Relaxed structures: P4/mmm CoPt(100) on Pm-3m LaAlO3(110)

2 cells of CoPt(100) on 1 of LaAlO3(110), with [001] along [001]; the film is strained by +1.7% and −0.1% in the plane and −0.9% along its normal. The learned potential PET-MAD placed the film on the substrate, for up to three pairs of terminations. DFT then relaxed up to 6 Å on each side of the interface, with the rest of the substrate held and the rest of the film rigid, and the same atoms of each slab alone.

The interface (7 Al, 10 Co, 7 La, 21 O and 10 Pt atoms), relaxed in r2SCAN+rVV10:
55
Lattice="3.7748 0 0 0 5.3384 0 0 0 44.8" pbc="T T F"
O 1.888 4.324 6.7
O 0.001 2.528 7.601
La 0.001 5.275 7.665
Al 1.889 2.824 7.774
O 1.889 1.278 8.909
O 1.887 3.895 9.226
O 0 0.019 10.385
Al 1.888 0.003 10.384
La 3.773 2.647 10.41
O 1.888 1.38 11.678
O 1.89 4.064 11.793
La 0 0 13.06
O 0 2.669 13.06
Al 1.887 2.669 13.06
O 1.887 1.335 14.395
O 1.887 4.004 14.395
O 0 0 15.73
Al 1.887 0 15.73
La 0 2.669 15.73
O 1.887 1.335 17.064
O 1.887 4.004 17.064
La 0 0 18.399
O 0 2.669 18.399
Al 1.887 2.669 18.399
O 1.887 4.056 19.679
O 1.887 1.384 19.798
O 0.001 0.016 21.073
La 0 2.659 21.053
Al 1.888 5.325 21.082
O 1.888 3.895 22.268
O 1.888 1.197 22.578
Al 1.888 2.724 23.642
O 0.001 2.603 23.663
La 0.001 5.304 23.831
O 1.888 4.127 24.879
Co 1.89 0.21 26.383
Co 1.89 2.767 26.362
Pt 0.003 1.514 27.479
Pt 0.002 4.189 27.554
Co 1.89 0.149 28.938
Co 1.89 2.819 28.924
Pt 0.003 1.455 30.194
Pt 0.003 4.118 30.218
Co 1.89 0.118 31.525
Co 1.89 2.787 31.525
Pt 0.003 1.452 32.849
Pt 0.003 4.122 32.849
Co 1.89 0.118 34.173
Co 1.89 2.787 34.173
Pt 0.003 1.452 35.497
Pt 0.003 4.122 35.497
Co 1.89 0.118 36.821
Co 1.89 2.787 36.821
Pt 0.003 1.452 38.145
Pt 0.003 4.122 38.145

The strained slab of P4/mmm CoPt(100) alone (10 Co and 10 Pt atoms), relaxed in r2SCAN+rVV10:
20
Lattice="3.7748 0 0 0 5.3384 0 0 0 25.6" pbc="T T F"
Co 1.894 0.117 7.083
Co 1.894 2.786 7.083
Pt 0.007 1.45 8.101
Pt 0.007 4.119 8.101
Co 1.895 0.122 9.537
Co 1.895 2.791 9.537
Pt 0.007 1.448 10.818
Pt 0.007 4.117 10.818
Co 1.894 0.124 12.138
Co 1.894 2.793 12.138
Pt 0.007 1.458 13.462
Pt 0.007 4.128 13.462
Co 1.894 0.124 14.786
Co 1.894 2.793 14.786
Pt 0.007 1.458 16.11
Pt 0.007 4.128 16.11
Co 1.894 0.124 17.434
Co 1.894 2.793 17.434
Pt 0.007 1.458 18.758
Pt 0.007 4.128 18.758

The interface (7 Al, 10 Co, 7 La, 21 O and 10 Pt atoms), relaxed in r2SCAN+rVV10:
55
Lattice="3.7748 0 0 0 5.3384 0 0 0 46.08" pbc="T T F"
O 1.888 4.324 7.115
O 0.001 2.528 8.016
La 0.001 5.275 8.08
Al 1.889 2.824 8.189
O 1.889 1.278 9.324
O 1.887 3.895 9.642
O 0 0.019 10.8
Al 1.888 0.003 10.799
La 3.773 2.647 10.825
O 1.888 1.38 12.093
O 1.89 4.064 12.208
La 0 0 13.476
O 0 2.669 13.476
Al 1.887 2.669 13.476
O 1.887 1.335 14.81
O 1.887 4.004 14.81
O 0 0 16.145
Al 1.887 0 16.145
La 0 2.669 16.145
O 1.887 1.335 17.479
O 1.887 4.004 17.479
La 0 0 18.814
O 0 2.669 18.814
Al 1.887 2.669 18.814
O 1.887 4.065 20.083
O 1.887 1.383 20.217
O 3.774 0.012 21.506
La 0 2.655 21.47
Al 1.887 5.316 21.501
O 1.887 3.849 22.65
O 1.888 1.194 23
O 0 2.55 24.149
Al 1.887 2.725 24.08
La 0 0.024 24.257
O 1.888 4.215 25.122
Pt 1.885 1.534 26.971
Pt 1.885 4.194 27.143
Co 3.772 0.233 28.356
Co 3.772 2.82 28.385
Pt 1.885 1.522 29.717
Pt 1.884 4.192 29.734
Co 3.772 0.193 31.06
Co 3.772 2.85 31.056
Pt 1.884 1.518 32.368
Pt 1.884 4.187 32.368
Co 3.772 0.183 33.692
Co 3.772 2.852 33.692
Pt 1.884 1.518 35.016
Pt 1.884 4.187 35.016
Co 3.772 0.183 36.34
Co 3.772 2.852 36.34
Pt 1.884 1.518 37.665
Pt 1.884 4.187 37.665
Co 3.772 0.183 38.989
Co 3.772 2.852 38.989

The strained slab of P4/mmm CoPt(100) alone (10 Co and 10 Pt atoms), relaxed in r2SCAN+rVV10:
20
Lattice="3.7748 0 0 0 5.3384 0 0 0 25.6" pbc="T T F"
Pt 1.885 1.493 6.885
Pt 1.885 4.162 6.885
Co 3.772 0.159 8.167
Co 3.772 2.828 8.167
Pt 1.885 1.493 9.51
Pt 1.885 4.162 9.51
Co 3.772 0.157 10.853
Co 3.772 2.826 10.853
Pt 1.885 1.493 12.138
Pt 1.885 4.162 12.138
Co 3.772 0.158 13.462
Co 3.772 2.828 13.462
Pt 1.885 1.493 14.786
Pt 1.885 4.162 14.786
Co 3.772 0.158 16.11
Co 3.772 2.828 16.11
Pt 1.885 1.493 17.434
Pt 1.885 4.162 17.434
Co 3.772 0.158 18.758
Co 3.772 2.828 18.758
